Relaxed surfaces of Hf2N (P42/mnm)

Miller indices refer to the conventional cell with roughly a = 5.3 Å, c = 3.2 Å. A slab's termination, or an adsorbate's site, needn't be the most stable one. Unless it was free, the lattice is the bulk crystal's, which may come from another functional.

A (111) slab with H added as an adsorbate (1 H, 32 Hf and 16 N atoms), relaxed in RPBE with the first 25 atoms held:
49
Lattice="6.3069 0 0 2.8898 12.1422 0 0 0 24.9454" pbc="T T F"
N 6.282 0.027 6.65
N 1.468 3.654 7.314
N 6.102 9.715 7.331
Hf 3.214 2.356 7.387
Hf 7.833 8.363 7.399
Hf 6.377 1.912 7.525
Hf 7.407 11.538 7.543
Hf 2.771 5.454 7.612
Hf 4.707 7.98 7.602
Hf 4.288 11.09 7.693
Hf 5.978 5.051 7.759
N 4.611 1.285 8.725
N 2.893 7.361 8.757
Hf 1.532 3.616 9.755
Hf 6.131 9.687 9.755
Hf 2.802 0.698 9.98
Hf 4.686 3.185 9.98
N 6.043 4.977 9.98
Hf 7.401 6.769 9.98
Hf 2.977 9.256 9.98
N 4.335 11.048 9.98
Hf 5.956 0.266 10.204
Hf 4.247 6.337 10.204
N 2.89 2.588 11.223
N 7.488 8.659 11.223
Hf 4.43 10.986 12.179
Hf 6.122 4.904 12.255
N 6.04 0.194 12.492
Hf 1.097 1.98 12.516
Hf 2.964 4.504 12.474
N 4.346 6.272 12.492
Hf 5.656 8.078 12.468
Hf 7.575 10.553 12.507
Hf 4.249 1.587 12.673
Hf 2.507 7.629 12.664
N 1.177 3.884 13.661
N 5.739 9.98 13.715
Hf 4.387 6.228 14.687
Hf 6.074 0.179 14.767
Hf 5.697 3.272 14.882
Hf 7.617 5.765 14.867
Hf 3.948 9.36 14.883
Hf 5.835 11.876 14.875
N 4.278 1.57 15.095
Hf 2.555 2.904 15.077
N 2.566 7.585 15.105
Hf 7.113 8.864 15.056
N 4.091 11.229 15.786
H 1.022 4.014 16.124

A (111) slab with H added as an adsorbate (1 H, 32 Hf and 16 N atoms), relaxed in RPBE with the first 25 atoms held:
49
Lattice="6.3069 0 0 2.8898 12.1422 0 0 0 24.9454" pbc="T T F"
N 6.282 0.027 6.65
N 1.468 3.654 7.314
N 6.102 9.715 7.331
Hf 3.214 2.356 7.387
Hf 7.833 8.363 7.399
Hf 6.377 1.912 7.525
Hf 7.407 11.538 7.543
Hf 2.771 5.454 7.612
Hf 4.707 7.98 7.602
Hf 4.288 11.09 7.693
Hf 5.978 5.051 7.759
N 4.611 1.285 8.725
N 2.893 7.361 8.757
Hf 1.532 3.616 9.755
Hf 6.131 9.687 9.755
Hf 2.802 0.698 9.98
Hf 4.686 3.185 9.98
N 6.043 4.977 9.98
Hf 7.401 6.769 9.98
Hf 2.977 9.256 9.98
N 4.335 11.048 9.98
Hf 5.956 0.266 10.204
Hf 4.247 6.337 10.204
N 2.89 2.588 11.223
N 7.488 8.659 11.223
Hf 6.11 4.903 12.244
Hf 4.425 10.974 12.186
N 6.045 0.192 12.498
Hf 1.083 1.988 12.51
Hf 2.955 4.514 12.472
N 4.342 6.274 12.491
Hf 5.687 8.062 12.486
Hf 7.572 10.565 12.485
Hf 4.238 1.595 12.68
Hf 2.532 7.645 12.664
N 1.159 3.903 13.713
N 5.76 9.977 13.714
Hf 4.403 6.194 14.705
Hf 6.069 0.156 14.764
Hf 7.595 5.837 14.837
Hf 5.655 3.269 14.865
Hf 4.015 9.338 14.919
Hf 5.845 11.871 14.882
Hf 7.184 8.92 15.046
N 4.272 1.55 15.111
Hf 2.545 2.913 15.052
N 2.616 7.595 15.108
H 5.867 5.132 15.792
N 4.092 11.224 15.783

A (111) slab with H added as an adsorbate (1 H, 32 Hf and 16 N atoms), relaxed in RPBE with the first 25 atoms held:
49
Lattice="6.3069 0 0 2.8898 12.1422 0 0 0 24.9454" pbc="T T F"
N 6.282 0.027 6.65
N 1.468 3.654 7.314
N 6.102 9.715 7.331
Hf 3.214 2.356 7.387
Hf 7.833 8.363 7.399
Hf 6.377 1.912 7.525
Hf 7.407 11.538 7.543
Hf 2.771 5.454 7.612
Hf 4.707 7.98 7.602
Hf 4.288 11.09 7.693
Hf 5.978 5.051 7.759
N 4.611 1.285 8.725
N 2.893 7.361 8.757
Hf 1.532 3.616 9.755
Hf 6.131 9.687 9.755
Hf 2.802 0.698 9.98
Hf 4.686 3.185 9.98
N 6.043 4.977 9.98
Hf 7.401 6.769 9.98
Hf 2.977 9.256 9.98
N 4.335 11.048 9.98
Hf 5.956 0.266 10.204
Hf 4.247 6.337 10.204
N 2.89 2.588 11.223
N 7.488 8.659 11.223
Hf 6.086 4.867 12.247
Hf 4.404 10.942 12.186
Hf 2.923 4.541 12.426
N 6.042 0.199 12.496
Hf 1.126 1.968 12.536
N 4.342 6.277 12.497
Hf 5.709 8.058 12.512
Hf 7.543 10.596 12.45
Hf 4.278 1.651 12.687
Hf 2.55 7.683 12.669
N 1.179 3.898 13.701
N 5.769 10 13.718
Hf 4.319 6.1 14.7
Hf 6.041 0.146 14.76
Hf 7.557 5.9 14.773
Hf 5.76 3.27 14.898
Hf 5.807 11.956 14.851
Hf 7.23 9.01 15.044
Hf 4.076 9.325 14.965
N 4.303 1.558 15.1
Hf 2.66 3.062 15.06
N 2.614 7.627 15.13
N 4.077 11.221 15.78
H 4.213 4.283 15.889

A (111) slab (32 Hf and 16 N atoms), relaxed in RPBE with the first 25 atoms held:
48
Lattice="6.3069 0 0 2.8898 12.1422 0 0 0 24.9454" pbc="T T F"
N 6.282 0.027 6.65
N 1.468 3.654 7.314
N 6.102 9.715 7.331
Hf 3.214 2.356 7.387
Hf 7.833 8.363 7.399
Hf 6.377 1.912 7.525
Hf 7.407 11.538 7.543
Hf 2.771 5.454 7.612
Hf 4.707 7.98 7.602
Hf 4.288 11.09 7.693
Hf 5.978 5.051 7.759
N 4.611 1.285 8.725
N 2.893 7.361 8.757
Hf 1.532 3.616 9.755
Hf 6.131 9.687 9.755
Hf 2.802 0.698 9.98
Hf 4.686 3.185 9.98
N 6.043 4.977 9.98
Hf 7.401 6.769 9.98
Hf 2.977 9.256 9.98
N 4.335 11.048 9.98
Hf 5.956 0.266 10.204
Hf 4.247 6.337 10.204
N 2.89 2.588 11.223
N 7.488 8.659 11.223
Hf 4.425 10.978 12.184
Hf 6.116 4.9 12.251
N 6.041 0.195 12.494
Hf 1.099 1.981 12.514
Hf 2.959 4.509 12.466
N 4.347 6.271 12.489
Hf 5.671 8.071 12.483
Hf 7.571 10.564 12.492
Hf 4.249 1.608 12.684
Hf 2.517 7.635 12.67
N 1.176 3.896 13.699
N 5.75 9.983 13.713
Hf 4.386 6.21 14.696
Hf 6.06 0.165 14.76
Hf 7.595 5.811 14.834
Hf 5.681 3.278 14.866
Hf 3.982 9.353 14.902
Hf 5.832 11.88 14.877
N 4.273 1.547 15.123
Hf 2.561 2.918 15.059
N 2.587 7.613 15.124
Hf 7.15 8.905 15.061
N 4.083 11.234 15.784
